Relaxed structures from a DFT study of the reaction O-H* + HfCl4 → O-HfCl3* + HCl (first ligand exchange) on hydroxylated bixbyite In2O3(111), with 3.4 bridging OH per nm²

They can include metastable forms and reference structures, such as a clean host or a free molecule. Learned potentials proposed many of the starting structures, and made any amorphous part.

A slab (Cl3H11HfIn48O78), relaxed in r2SCAN+rVV10 with the first 49 atoms held:
141
Lattice="14.3236 0 0 -7.1618 12.4046 0 0 0 27.5" pbc="T T F"
H 4.276 0.312 6.001
H 11.913 3.546 6
H 5.291 8.563 6
H 0.086 6.326 6.257
H -1.729 9.163 6.256
H 1.632 9.319 6.257
O 4.125 0.157 6.938
O 12.12 3.493 6.937
O 5.232 8.755 6.94
O -0.043 6.332 7.211
O 1.694 9.202 7.21
O -1.659 9.272 7.21
O 3.449 5.996 7.622
O -3.696 6.416 7.621
O 0.241 12.394 7.621
O 8.838 3.029 7.812
O 5.363 3.233 7.812
O 7.277 6.14 7.812
O 10.528 0.13 7.859
O 2.008 3.218 7.858
O 8.942 9.052 7.859
In -1.904 5.331 8.169
In 3.492 8.091 8.17
In -1.595 11.385 8.169
In 3.666 1.933 8.328
In 7.031 1.986 8.265
In 10.812 2.209 8.328
In 9.084 5.096 8.264
In 5.364 5.319 8.264
In 7 8.26 8.328
In -0.003 8.269 8.389
In 1.7 5.216 8.525
In -3.497 8.32 8.525
In 1.79 11.269 8.525
In 0.347 2.245 8.673
In -5.394 10.978 8.673
In 5.04 11.583 8.672
O 1.87 0.644 8.817
O 12.826 1.298 8.816
O 6.782 10.46 8.818
O -0.257 4.351 9.133
O 3.517 10.007 9.134
O -3.268 10.448 9.133
O 5.279 0.783 9.196
O 11.002 4.181 9.196
O 5.198 7.437 9.195
O -1.653 7.294 9.305
O 1.667 7.327 9.305
O -0.021 10.185 9.306
O 7.321 2.23 10.335
O 5.447 4.94 10.326
O 8.726 5.188 10.339
O 3.474 2.355 10.518
O 7.452 8.204 10.521
O 10.543 1.829 10.554
O 1.94 4.889 10.683
O -3.899 8.274 10.691
O 1.959 11.652 10.714
O 0.298 2.028 10.838
O -5.552 11.14 10.835
O 5.259 11.65 10.844
In 12.553 1.351 11.15
In 2.056 0.871 11.164
In 5.382 1.313 11.186
In 10.502 4.032 11.214
In 5.566 7.07 11.208
In 6.893 10.177 11.158
In 0.004 4.147 11.309
In -3.577 10.334 11.314
In 3.579 10.337 11.319
In 7.157 4.122 11.363
In 0.267 10.48 11.442
In 8.76 1.186 11.525
In 3.81 4.231 11.466
In 1.783 6.933 11.456
In 8.908 6.979 11.469
In -2.06 7.386 11.461
O -0.289 6.258 11.77
O 1.875 9.043 11.788
O -1.587 9.537 11.788
O -1.922 3.384 11.935
O 5.184 9.041 11.939
O -3.265 12.391 11.952
O 6.849 0.054 12.078
O 10.84 5.913 12.134
O 3.759 6.429 12.121
O 5.592 3.044 12.383
O 8.878 3.254 12.384
O 7 6.02 12.371
O 12.689 0.937 13.287
O 1.64 0.994 13.289
O 7.215 10.456 13.261
O 0.277 3.967 13.477
O 3.303 4.086 13.463
O 9.035 7.478 13.466
O -3.874 10.181 13.463
O 3.608 10.689 13.51
O 9.033 0.727 13.638
O 1.486 7.005 13.796
O -1.856 7.621 13.786
O 0.373 10.268 13.904
In -0.336 6.044 13.962
In 2.103 9.099 13.958
In -1.791 9.673 13.971
In -1.654 3.085 14.107
In 5.389 9.417 14.11
In -3.738 12.338 14.12
In 7.098 0.084 14.199
In -7.131 12.367 14.199
In 3.489 6.071 14.334
In 10.656 6.347 14.339
In 10.943 0.232 14.356
In 1.874 2.936 14.486
In 8.921 2.978 14.469
In 5.178 3.201 14.453
In 7.274 6.294 14.451
In 8.759 9.293 14.474
O 3.79 8.154 14.731
O -1.991 5.077 14.779
O -1.857 11.606 14.782
O 6.998 2.138 14.883
O 10.873 2.333 14.886
O 8.941 5.052 14.885
O 5.454 5.253 14.877
O 3.66 1.843 15.024
O 6.921 8.288 15.018
O -5.451 11.403 15.341
O 0.007 1.939 15.37
O 5.652 11.322 15.403
O 2.164 4.804 15.678
O -4.072 8.139 15.674
H -0.182 1.909 16.322
H -5.572 11.445 16.306
O 3.385 12.231 16.451
H 2.244 4.824 16.636
H -4.15 8.055 16.629
H 10.235 0.643 16.858
Hf 5.197 11.47 17.277
Cl 4.07 9.606 18.149
Cl 7.424 10.875 18.053
Cl 12.595 1.272 18.197

A slab (Cl3H11HfIn48O78), relaxed in r2SCAN+rVV10 with the first 49 atoms held:
141
Lattice="14.3236 0 0 -7.1618 12.4046 0 0 0 27.5" pbc="T T F"
H 4.276 0.312 6.001
H 11.913 3.546 6
H 5.291 8.563 6
H 0.086 6.326 6.257
H -1.729 9.163 6.256
H 1.632 9.319 6.257
O 4.125 0.157 6.938
O 12.12 3.493 6.937
O 5.232 8.755 6.94
O -0.043 6.332 7.211
O 1.694 9.202 7.21
O -1.659 9.272 7.21
O 3.449 5.996 7.622
O -3.696 6.416 7.621
O 0.241 12.394 7.621
O 8.838 3.029 7.812
O 5.363 3.233 7.812
O 7.277 6.14 7.812
O 10.528 0.13 7.859
O 2.008 3.218 7.858
O 8.942 9.052 7.859
In -1.904 5.331 8.169
In 3.492 8.091 8.17
In -1.595 11.385 8.169
In 3.666 1.933 8.328
In 7.031 1.986 8.265
In 10.812 2.209 8.328
In 9.084 5.096 8.264
In 5.364 5.319 8.264
In 7 8.26 8.328
In -0.003 8.269 8.389
In 1.7 5.216 8.525
In -3.497 8.32 8.525
In 1.79 11.269 8.525
In 0.347 2.245 8.673
In -5.394 10.978 8.673
In 5.04 11.583 8.672
O 1.87 0.644 8.817
O 12.826 1.298 8.816
O 6.782 10.46 8.818
O -0.257 4.351 9.133
O 3.517 10.007 9.134
O -3.268 10.448 9.133
O 5.279 0.783 9.196
O 11.002 4.181 9.196
O 5.198 7.437 9.195
O -1.653 7.294 9.305
O 1.667 7.327 9.305
O -0.021 10.185 9.306
O 7.33 2.208 10.349
O 5.458 4.944 10.327
O 8.712 5.185 10.333
O 3.473 2.358 10.509
O 7.466 8.203 10.525
O 10.54 1.821 10.552
O 1.934 4.892 10.68
O -3.88 8.285 10.706
O 1.933 11.651 10.702
O 0.29 2.024 10.839
O -5.544 11.13 10.835
O 5.257 11.651 10.836
In 2.05 0.868 11.143
In 6.894 10.184 11.147
In 5.401 1.31 11.189
In 12.543 1.34 11.178
In 10.494 4.016 11.202
In 5.572 7.07 11.207
In -0.002 4.144 11.312
In -3.531 10.335 11.333
In 3.563 10.352 11.318
In 7.165 4.115 11.373
In 3.807 4.235 11.443
In 0.19 10.509 11.382
In 1.763 6.943 11.462
In 8.918 6.977 11.472
In -2.04 7.409 11.481
In 8.775 1.18 11.562
O -0.282 6.249 11.778
O -1.93 3.38 11.941
O 5.191 9.043 11.912
O 1.767 9.093 11.856
O -1.568 9.545 11.939
O -3.266 12.403 11.913
O 6.865 0.034 12.139
O 10.824 5.9 12.092
O 3.745 6.449 12.1
O 5.583 3.047 12.367
O 8.89 3.267 12.404
O 7.01 6.026 12.376
O 12.652 0.934 13.319
O 1.632 0.996 13.28
O 7.19 10.494 13.273
O 3.314 4.096 13.447
O -3.973 10.221 13.441
O 0.272 3.956 13.478
O 9.053 7.459 13.499
O 3.641 10.67 13.454
O 9.036 0.76 13.654
O -1.906 7.529 13.712
O 1.499 7.008 13.796
In -0.328 6.037 13.986
In 2.206 9.057 13.961
In -1.677 3.044 14.104
In 5.4 9.44 14.095
In -3.73 12.36 14.063
In 0.008 0.004 14.213
In 7.079 0.163 14.284
In 3.505 6.062 14.326
In 10.672 6.265 14.27
In 5.178 3.225 14.441
In 8.712 9.316 14.43
In -2.127 9.489 14.37
In 10.878 0.148 14.54
In 1.884 2.946 14.461
In 8.965 2.949 14.498
In 7.288 6.288 14.454
O -1.866 11.558 14.625
O 3.885 8.108 14.702
O 0.791 10.422 14.688
O 6.994 2.22 14.846
O -1.984 5.03 14.786
O 8.969 5.046 14.893
O 5.469 5.265 14.875
O 3.665 1.846 15.002
O 10.895 2.276 14.991
O 6.938 8.303 15.028
O 0.042 1.957 15.397
O -5.484 11.437 15.383
O 5.568 11.399 15.364
O -3.889 8.403 15.543
O 2.188 4.801 15.66
O 2.773 11.691 16.212
H 5.465 11.288 16.317
H -5.436 11.567 16.337
H -0.084 1.972 16.352
H -3.698 8.442 16.487
H 2.174 4.905 16.616
Cl -0.972 8.933 16.594
Hf 1.264 10.669 16.604
Cl 7.004 0.036 17.34
Cl 2.291 8.811 17.684
